Relaxed surfaces of LiZn8Zr9N18 (P3m1)

Miller indices refer to the conventional cell with roughly a = 9.8 Å, c = 5.3 Å. A slab's termination, or an adsorbate's site, needn't be the most stable one. Unless it was free, the lattice is the bulk crystal's, which may come from another functional.

A (30-31) slab (4 Li, 72 N, 32 Zn and 36 Zr atoms), relaxed in r2SCAN with the first 72 atoms held:
144
Lattice="9.8337 0 0 4.9168 17.9792 0 0 0 23.4747" pbc="T T F"
N 4.917 4.396 6.213
N 1.635 4.252 6.334
N 8.199 4.252 6.334
N 3.27 10.258 6.328
N 6.564 10.258 6.328
N 9.834 10.266 6.318
N 4.917 16.22 6.31
N 8.203 16.24 6.339
N 11.464 16.24 6.339
Zr 3.281 5.487 6.658
Zr 6.553 5.487 6.658
Zr 9.834 5.471 6.679
Zr 4.917 11.45 6.696
Zr 8.198 11.471 6.683
Zr 11.47 11.471 6.683
Zr 6.567 17.448 6.694
Zr 13.101 17.448 6.694
Zr 9.834 17.503 6.69
Zn 1.658 2.427 6.821
Zn 8.175 2.427 6.821
Li 4.917 2.536 6.821
N 3.209 1.089 6.903
N 6.625 1.089 6.903
N 9.834 1.146 6.909
N 4.917 7.184 6.949
N 8.203 7.154 6.905
N 11.464 7.154 6.905
Zn 3.267 8.45 6.889
Zn 6.567 8.45 6.889
Zn 9.834 8.453 6.874
N 6.547 13.132 6.916
N 13.12 13.132 6.916
N 9.834 13.15 6.912
Zn 4.917 14.413 6.86
Zn 8.197 14.442 6.945
Zn 11.47 14.442 6.945
N 3.269 5.556 8.784
N 6.564 5.556 8.784
N 9.834 5.569 8.777
N 4.917 11.531 8.794
N 8.199 11.546 8.777
N 11.468 11.546 8.777
N 6.552 17.546 8.79
N 13.116 17.546 8.79
N 9.834 17.605 8.75
Zr 3.31 0.896 9.121
Zr 6.524 0.896 9.121
Zr 9.834 0.877 9.147
Zr 4.917 6.846 9.155
Zr 8.191 6.873 9.152
Zr 11.476 6.873 9.152
Zr 6.564 12.845 9.167
Zr 13.104 12.845 9.167
Zr 9.834 12.908 9.169
N 1.634 2.544 9.333
N 8.199 2.544 9.333
N 3.277 8.516 9.34
N 6.557 8.516 9.34
N 9.834 8.533 9.326
N 4.917 14.51 9.342
N 8.159 14.477 9.335
N 11.509 14.477 9.335
N 4.917 2.52 9.39
Zn 3.301 3.847 9.684
Zn 6.532 3.847 9.684
Zn 9.834 3.865 9.694
Zn 4.917 9.831 9.708
Zn 8.198 9.861 9.725
Zn 11.469 9.861 9.725
Zn 6.582 15.835 9.689
Zn 13.085 15.835 9.689
Li 9.834 15.888 9.674
N 3.266 0.952 11.349
N 6.567 0.952 11.349
N 9.834 0.967 11.34
N 4.916 6.932 11.345
N 8.19 6.941 11.333
N 11.477 6.941 11.333
N 6.548 12.946 11.35
N 13.119 12.946 11.35
N 9.834 12.984 11.321
Zr 8.225 14.227 11.542
Zr 11.443 14.227 11.542
Zr 1.642 2.243 11.578
Zr 4.917 2.207 11.618
Zr 8.192 2.242 11.58
Zr 3.27 8.214 11.596
Zr 6.562 8.214 11.596
Zr 9.833 8.238 11.631
Zr 4.917 14.219 11.562
N 3.28 3.891 11.903
N 6.554 3.892 11.901
N 9.834 3.927 11.897
N 4.917 9.894 11.894
N 8.168 9.867 11.883
N 11.499 9.867 11.883
N 6.553 15.907 11.895
N 9.833 15.881 11.928
N 13.114 15.906 11.895
Zn 3.247 11.215 12.13
Zn 6.586 11.215 12.13
Li 9.833 11.229 12.074
Zn 4.916 17.223 12.13
Zn 8.218 17.202 12.123
Zn 11.449 17.201 12.122
Zn 4.918 5.219 12.155
Zn 1.633 5.253 12.184
Zn 8.201 5.252 12.182
N 9.834 8.388 13.809
N 4.919 2.327 13.906
N 1.63 2.351 13.89
N 8.205 2.351 13.89
N 3.286 8.343 13.899
N 6.547 8.342 13.898
N 4.916 14.35 13.9
N 8.189 14.341 13.916
N 11.478 14.341 13.916
Zr 3.262 3.705 14.001
Zr 6.568 3.707 14.002
Zr 9.832 3.788 14
Zr 4.917 9.708 13.985
Zr 8.232 9.714 13.959
Zr 11.435 9.714 13.959
Zr 6.56 15.693 13.983
Zr 9.833 15.678 14.01
Zr 13.107 15.694 13.983
Zn 1.636 0.508 14.339
Zn 8.194 0.508 14.338
N 1.668 5.218 14.29
N 8.17 5.217 14.292
N 4.92 5.265 14.287
N 3.281 11.277 14.267
N 6.552 11.277 14.268
N 9.833 11.251 14.292
Zn 4.917 12.493 14.326
Zn 8.232 12.478 14.323
Zn 11.433 12.478 14.322
N 11.476 17.25 14.297
N 4.916 17.257 14.285
N 8.19 17.25 14.296
Zn 4.916 0.487 14.364
Zn 3.252 6.49 14.351
Zn 6.59 6.49 14.352
Li 9.84 6.567 14.504
